Relaxed structures from a DFT study of an ordered monolayer of the phosphonic acid C11H25O3P (R-PO(OH)2 → RPO3H* + ½ H2, R = undecyl) on bare Cu(100)

They can include metastable forms, forms that only their symmetry keeps from distorting, and reference structures, such as a clean host or a free molecule. Many lattices were held, and may come from another functional. Learned potentials proposed many of the starting structures, and made any amorphous part.

A slab (22 C, 24 Cu, 48 H, 6 O and 2 P atoms), relaxed in rev-vdW-DF2 with the first 12 atoms held:
102
Lattice="5.035 0 0 0 7.5525 0 0 0 42" pbc="T T F"
Cu 1.259 1.259 1
Cu 3.776 1.259 1
Cu 1.259 3.776 1
Cu 3.776 3.776 1
Cu 1.259 6.294 1
Cu 3.776 6.294 1
Cu 0 0 2.78
Cu 2.518 0 2.78
Cu 0 2.518 2.78
Cu 2.518 2.518 2.78
Cu 0 5.035 2.78
Cu 2.518 5.035 2.78
Cu 1.26 1.278 4.633
Cu 3.796 1.278 4.621
Cu 1.251 3.777 4.64
Cu 3.747 3.777 4.639
Cu 1.259 6.277 4.631
Cu 3.796 6.277 4.62
Cu 2.578 0.002 6.342
Cu 5.009 2.504 6.45
Cu 5.009 5.049 6.447
Cu 0.091 7.551 6.436
Cu 2.465 2.458 6.47
Cu 2.464 5.1 6.467
O 4.86 3.781 8.075
O 4.677 0.008 8.324
O 2.706 2.5 8.498
O 2.707 5.065 8.495
P 3.509 3.783 8.862
H 1.706 1.765 9.326
H 1.708 5.805 9.323
P 0.252 0.008 9.709
O 1.094 1.294 10.025
O 1.099 6.277 10.024
C 3.906 3.784 10.628
H 3.369 0.88 10.735
H 3.37 6.681 10.728
H 4.556 2.905 10.786
H 4.549 4.667 10.787
C 4.002 0.003 10.948
H 2.074 2.897 11.394
H 2.072 4.66 11.402
C 2.709 3.779 11.588
C 4.427 7.548 12.418
H 0.015 0.883 12.642
H 0.022 6.664 12.63
H 2.562 6.66 13.041
H 2.562 0.868 13.064
C 3.121 3.77 13.064
H 3.758 2.889 13.273
H 3.748 4.655 13.287
C 3.183 7.537 13.307
H 1.271 2.877 13.731
H 1.267 4.64 13.754
C 1.898 3.756 13.982
C 3.464 7.517 14.807
H 4.073 0.847 15.087
H 4.08 6.631 15.062
H 1.568 6.623 15.325
H 1.565 0.834 15.354
C 2.208 3.735 15.479
C 2.174 7.501 15.623
H 2.827 2.849 15.719
H 2.825 4.615 15.745
H 0.323 2.843 16.053
H 0.322 4.607 16.082
C 0.94 3.721 16.334
C 2.383 7.476 17.135
H 2.986 0.802 17.44
H 2.987 6.588 17.412
H 0.468 0.796 17.625
H 0.471 6.584 17.602
C 1.19 3.696 17.842
C 1.069 7.463 17.912
H 1.8 2.809 18.101
H 1.797 4.574 18.131
H 4.325 2.799 18.364
H 4.319 4.563 18.387
C 4.931 3.679 18.657
C 1.247 7.444 19.428
H 1.844 0.772 19.739
H 1.849 6.56 19.718
H 4.358 0.76 19.894
H 4.367 6.548 19.882
C 0.116 3.66 20.17
C 4.959 7.431 20.191
H 0.719 2.773 20.444
H 0.723 4.538 20.465
H 3.246 2.774 20.679
H 3.246 4.536 20.692
C 3.851 3.653 20.973
C 0.09 7.422 21.711
H 0.686 0.75 22.016
H 0.69 6.541 22.006
H 3.193 0.75 22.208
H 3.195 6.528 22.196
C 4.079 3.643 22.484
C 3.794 7.414 22.459
H 4.651 2.752 22.792
H 4.649 4.529 22.805
H 3.128 3.638 23.041
H 3.94 7.407 23.551

A slab (22 C, 24 Cu, 48 H, 6 O and 2 P atoms), relaxed in rev-vdW-DF2 with the first 12 atoms held:
102
Lattice="5.035 0 0 0 7.5525 0 0 0 42" pbc="T T F"
Cu 1.259 1.259 1
Cu 3.776 1.259 1
Cu 1.259 3.776 1
Cu 3.776 3.776 1
Cu 1.259 6.294 1
Cu 3.776 6.294 1
Cu 0 0 2.78
Cu 2.518 0 2.78
Cu 0 2.518 2.78
Cu 2.518 2.518 2.78
Cu 0 5.035 2.78
Cu 2.518 5.035 2.78
Cu 1.262 1.262 4.617
Cu 3.767 1.262 4.619
Cu 1.236 3.777 4.643
Cu 3.793 3.77 4.648
Cu 1.25 6.294 4.625
Cu 3.795 6.296 4.623
Cu 5.013 2.533 6.444
Cu 2.522 2.577 6.436
Cu 2.522 5.03 6.361
Cu 2.547 7.502 6.397
Cu 5.031 7.524 6.414
Cu 0.003 5.039 6.554
O 0.102 1.187 8.033
O 2.233 2.496 8.44
O 2.329 7.526 8.387
O 0.049 5.565 8.525
P 1.463 1.195 8.787
H 2.471 6.21 9.001
H 3.458 2.918 9.11
O 2.685 5.274 9.4
O 4.261 3.366 9.614
P 4.206 4.928 9.584
C 1.171 1.101 10.563
H 0.728 0.106 10.734
H 0.411 1.858 10.809
H 3.21 0.562 11.058
H 2.865 2.279 11.229
C 4.56 5.366 11.309
C 2.439 1.276 11.402
H 4.34 6.44 11.442
H 1.192 4 11.605
H 1.643 5.701 11.608
H 3.748 4.831 11.836
C 0.866 4.999 11.949
C 2.197 1.091 12.9
H 1.708 0.115 13.085
H 1.483 1.859 13.257
H 4.182 0.376 13.36
H 4.008 2.125 13.476
C 0.761 5.017 13.479
C 3.492 1.171 13.705
H 0.065 4.22 13.806
H 0.292 5.968 13.804
H 2.591 3.924 13.871
H 2.772 5.683 13.912
C 2.096 4.857 14.205
C 3.297 1.052 15.216
H 2.736 0.124 15.444
H 0.197 0.192 15.646
H 2.66 1.883 15.574
H 0.162 1.954 15.714
C 1.953 4.839 15.728
C 4.616 1.049 15.983
H 1.328 3.977 16.03
H 3.855 3.891 16.15
H 1.393 5.739 16.053
H 3.906 5.656 16.175
C 3.288 4.786 16.471
C 4.454 0.991 17.502
H 3.876 0.088 17.778
H 3.848 1.853 17.84
H 1.356 0.119 17.899
H 1.34 1.881 17.932
C 3.131 4.769 17.992
C 0.758 0.988 18.236
H 2.531 3.887 18.289
H 2.539 5.65 18.31
H 0.011 3.866 18.44
H 0.029 5.63 18.444
C 4.46 4.754 18.747
C 0.645 0.959 19.761
H 0.083 0.059 20.077
H 2.608 0.119 20.084
H 0.047 1.825 20.107
H 2.564 1.878 20.122
C 4.296 4.751 20.267
C 2.011 0.977 20.447
H 3.684 3.879 20.572
H 3.716 5.643 20.578
H 1.161 3.83 20.718
H 1.2 5.592 20.723
C 0.587 4.723 21.025
C 1.935 0.942 21.972
H 1.444 0.02 22.326
H 2.939 0.981 22.426
H 1.357 1.797 22.361
C 0.402 4.722 22.541
H 4.849 3.847 22.868
H 4.895 5.624 22.875
H 1.368 4.695 23.07

A slab (22 C, 24 Cu, 48 H, 6 O and 2 P atoms), relaxed in rev-vdW-DF2 with the first 12 atoms held:
102
Lattice="5.035 0 0 0 7.5525 0 0 0 42" pbc="T T F"
Cu 1.259 1.259 1
Cu 3.776 1.259 1
Cu 1.259 3.776 1
Cu 3.776 3.776 1
Cu 1.259 6.294 1
Cu 3.776 6.294 1
Cu 0 0 2.78
Cu 2.518 0 2.78
Cu 0 2.518 2.78
Cu 2.518 2.518 2.78
Cu 0 5.035 2.78
Cu 2.518 5.035 2.78
Cu 1.238 1.258 4.641
Cu 3.794 1.253 4.648
Cu 1.251 3.774 4.623
Cu 3.796 3.776 4.622
Cu 1.262 6.297 4.616
Cu 3.766 6.297 4.618
Cu 5.014 0.011 6.442
Cu 2.521 0.063 6.436
Cu 2.525 2.515 6.362
Cu 2.547 4.986 6.392
Cu 5.032 5 6.408
Cu 0.006 2.515 6.553
O 0.106 6.214 8.027
O 2.342 5.013 8.381
O 2.228 7.536 8.44
O 0.089 3.024 8.525
P 1.467 6.228 8.781
H 2.516 3.708 9.006
H 3.454 0.402 9.106
O 2.727 2.776 9.418
O 4.265 0.836 9.611
P 4.242 2.4 9.586
C 1.173 6.132 10.556
H 0.702 5.15 10.727
H 0.435 6.91 10.806
H 3.184 5.512 11.052
H 2.923 7.248 11.178
C 4.616 2.821 11.311
C 2.452 6.271 11.382
H 4.381 3.889 11.459
H 1.285 1.49 11.575
H 1.693 3.2 11.591
H 3.82 2.268 11.843
C 0.937 2.476 11.933
C 2.219 6.142 12.886
H 1.701 5.191 13.113
H 1.539 6.947 13.226
H 4.188 5.379 13.337
H 4.071 7.137 13.387
C 0.847 2.483 13.463
C 3.53 6.209 13.663
H 2.722 1.461 13.843
H 0.19 1.655 13.794
H 0.341 3.411 13.795
H 2.839 3.224 13.861
C 2.196 2.378 14.172
C 3.364 6.153 15.178
H 2.793 5.246 15.457
H 2.749 7.01 15.515
H 0.269 5.29 15.584
H 0.246 7.053 15.608
C 2.073 2.375 15.696
C 4.701 6.16 15.914
H 1.463 1.507 16.017
H 1.505 3.271 16.018
H 3.991 1.456 16.103
H 4.021 3.221 16.105
C 3.417 2.348 16.421
C 4.573 6.14 17.435
H 3.986 5.254 17.744
H 1.471 5.251 17.809
H 1.477 7.014 17.812
H 3.986 7.018 17.765
C 3.287 2.348 17.944
C 0.89 6.134 18.143
H 2.695 1.467 18.263
H 0.184 3.229 18.349
H 2.698 3.23 18.262
H 0.184 1.465 18.352
C 4.631 2.348 18.669
C 0.805 6.134 19.669
H 0.234 5.249 20.011
H 2.758 5.267 19.98
H 0.225 7.014 20.008
H 2.744 7.028 19.981
C 4.505 2.351 20.192
C 2.181 6.143 20.333
H 3.922 1.467 20.518
H 3.915 3.232 20.514
H 1.404 1.477 20.593
H 1.4 3.238 20.585
C 0.818 2.357 20.911
C 2.131 6.141 21.859
H 1.614 5.244 22.239
H 1.591 7.022 22.242
H 3.143 6.153 22.296
C 0.68 2.364 22.432
H 0.13 1.475 22.784
H 0.122 3.252 22.775
H 1.662 2.371 22.931

A slab (22 C, 24 Cu, 48 H, 6 O and 2 P atoms), relaxed in rev-vdW-DF2 with the first 12 atoms held:
102
Lattice="-5.035 5.035 0 -2.5175 -5.035 0 0 0 42" pbc="T T F"
Cu -3.776 -1.259 1
Cu -1.259 -1.259 1
Cu -6.294 1.259 1
Cu -3.776 1.259 1
Cu -1.259 1.259 1
Cu -3.776 3.776 1
Cu -2.518 -2.517 2.78
Cu -5.035 0 2.78
Cu -2.518 0 2.78
Cu 0 0 2.78
Cu -5.035 2.518 2.78
Cu -2.518 2.518 2.78
Cu -3.774 -3.774 4.635
Cu -3.761 -1.255 4.618
Cu -1.254 -1.243 4.629
Cu -6.284 1.244 4.639
Cu -3.792 1.25 4.646
Cu -3.79 3.777 4.62
Cu -2.541 -4.992 6.44
Cu -4.985 -2.557 6.374
Cu -2.481 -2.502 6.425
Cu -4.982 2.49 6.45
Cu -5.074 -0.022 6.475
Cu -2.589 0.023 6.465
O -5.228 -1.462 8.018
O -6.139 2.763 8.104
O -2.656 -0.272 8.535
O -0.17 0.048 8.623
H -3.021 -4.021 8.95
P -1.36 -1.001 8.935
H -3.334 0.991 9.246
P -4.941 -2.12 9.393
O -3.604 -2.829 9.503
O -3.594 1.869 9.69
H -6.129 -0.365 10.427
H -4.4 -0.087 10.444
C -5.162 -0.851 10.643
C -1.252 -1.399 10.695
H -5.335 3.086 10.805
H -2.063 -2.122 10.875
H -2.278 0.343 11.499
H -0.529 0.508 11.46
C -1.339 -0.215 11.665
C -5.065 -1.288 12.106
H -4.119 -1.833 12.278
H -3.361 3.04 12.355
H -4.318 0.637 12.735
H -6.072 0.49 12.817
C -5.132 -0.059 13.018
C -1.266 -0.656 13.131
H -2.09 -1.365 13.348
H -5.364 3.816 13.306
H -3.052 -3.787 13.844
H -2.289 1.079 13.918
C -1.343 0.531 14.093
C -5.034 -0.366 14.51
H -4.09 -0.906 14.718
H -5.849 -1.058 14.803
H -4.292 1.589 15.063
H -6.048 1.433 15.161
C -5.101 0.897 15.37
C -1.241 0.163 15.574
H -2.054 -0.542 15.838
H -0.296 -0.383 15.758
H -3.025 -2.937 16.2
H -2.261 1.928 16.299
C -3.829 -3.645 16.485
C -4.991 0.626 16.87
H -4.044 0.092 17.079
H -5.8 -0.067 17.178
H -4.252 2.586 17.412
H -6.008 2.427 17.513
C -5.06 1.894 17.721
C -1.194 1.076 17.977
H -2.761 -4.491 18.171
H -1.998 0.372 18.271
H -4.733 -2.173 18.65
H -2.978 -2.008 18.556
C -3.785 -2.707 18.853
C -4.946 1.622 19.221
H -3.999 1.085 19.425
H -5.754 0.928 19.527
H -4.198 3.575 19.779
H -0.92 -1.611 19.872
C -5.011 2.884 20.081
C -3.677 -2.994 20.351
H -2.732 -3.532 20.557
H -1.97 1.349 20.652
H -2.921 -1.051 20.916
H -4.677 -1.188 20.988
C -3.742 -1.732 21.213
C -4.907 2.603 21.58
H -3.972 2.047 21.781
H -5.729 1.924 21.878
H -6.632 -0.49 22.186
H -0.851 -0.608 22.275
C -4.95 3.868 22.437
C -3.658 -2.019 22.712
H -4.489 -2.666 23.039
H -2.718 -2.535 22.968
H -3.703 -1.092 23.306
H -4.879 3.636 23.511

A slab (22 C, 28 Cu, 48 H, 6 O and 2 P atoms), relaxed in rev-vdW-DF2 with the first 14 atoms held:
106
Lattice="-7.5525 2.5175 0 -2.5175 -5.035 0 0 0 42" pbc="T T F"
Cu -3.776 -3.776 1
Cu -8.811 -1.259 1
Cu -6.294 -1.259 1
Cu -3.776 -1.259 1
Cu -1.259 -1.259 1
Cu -6.294 1.259 1
Cu -3.776 1.259 1
Cu -7.553 -2.517 2.78
Cu -5.035 -2.518 2.78
Cu -2.518 -2.518 2.78
Cu -7.553 0 2.78
Cu -5.035 0 2.78
Cu -2.518 0 2.78
Cu 0 0 2.78
Cu -8.829 -1.269 4.644
Cu -6.3 -1.264 4.615
Cu -3.774 -1.252 4.624
Cu -1.249 -1.241 4.625
Cu -3.777 -3.779 4.659
Cu -3.782 1.239 4.66
Cu -6.277 1.273 4.656
Cu -7.556 0.005 6.346
Cu -5.034 -2.531 6.39
Cu -2.498 -2.526 6.442
Cu -7.52 -2.503 6.476
Cu -5.072 -0.011 6.482
Cu -2.52 0.033 6.472
Cu -0.011 -0.001 6.507
O -2.523 -1.305 8.114
O -7.501 -2.655 8.438
O -5.038 -0.855 8.378
O -2.483 -4.667 8.521
H -3.365 -3.567 9.141
P -3.745 -1.353 9.065
H -6.025 0.153 9.227
P -8.786 -2.691 9.26
O -3.941 -2.832 9.587
O -6.556 0.849 9.742
H -3.283 0.694 10.112
H -8.447 -0.663 10.36
C -3.462 -0.322 10.51
C -8.575 -1.693 10.741
H -1.392 -0.897 10.831
H -6.48 -2.196 10.968
H -4.416 -0.284 11.068
H -9.515 -1.711 11.32
C -2.313 -0.761 11.426
C -7.373 -2.078 11.609
H -2.549 -1.746 11.87
H -4.305 -3.806 12.069
H -7.552 -3.063 12.081
H -6.879 -0.062 12.18
C -2.067 0.266 12.535
C -7.095 -1.024 12.682
H -5.031 -1.598 13.02
H -7.619 2.083 13.005
H -3.016 0.456 13.076
H -8.011 -0.857 13.282
C -0.993 -0.15 13.541
C -5.941 -1.387 13.616
H -2.882 -3.172 14.012
H -6.177 -2.331 14.146
H -1.317 -1.066 14.074
H -5.373 0.642 14.102
C -3.191 -4.087 14.556
C -5.639 -0.292 14.638
H -8.732 -2.228 15.017
H -4.115 -3.811 15.101
H -3.597 -0.887 15.052
H -6.56 -0.057 15.206
C -9.655 -1.949 15.561
C -4.52 -0.65 15.615
H -1.492 -2.438 16.004
H -6.472 -3.651 16.089
H -7.447 2.176 16.113
H -4.79 -1.58 16.154
C -1.788 -3.351 16.559
C -4.23 0.456 16.629
H -7.311 -1.444 17.008
H -2.71 -3.081 17.108
H -2.191 -0.125 17.073
H -5.159 0.697 17.182
C -8.24 -1.195 17.557
C -3.124 0.103 17.624
H -7.677 0.841 18.03
H -5.119 -2.89 18.112
H -8.526 -2.119 18.097
H -3.395 -0.831 18.155
C -5.375 -3.827 18.646
C -7.951 -0.087 18.571
H -5.917 -0.679 19.005
H -3.329 -4.375 19.082
H -1.325 -2.364 19.127
H -6.307 -3.61 19.202
C -4.261 -4.161 19.638
C -6.841 -0.437 19.563
H -7.116 -1.36 20.105
H -6.262 1.611 20.053
H -3.741 -2.102 20.15
H -1.998 -0.062 20.171
C -6.557 0.68 20.567
C -4.01 -3.047 20.654
H -7.45 0.908 21.172
H -3.19 -3.303 21.344
H -4.911 -2.85 21.259
H -5.743 0.407 21.258
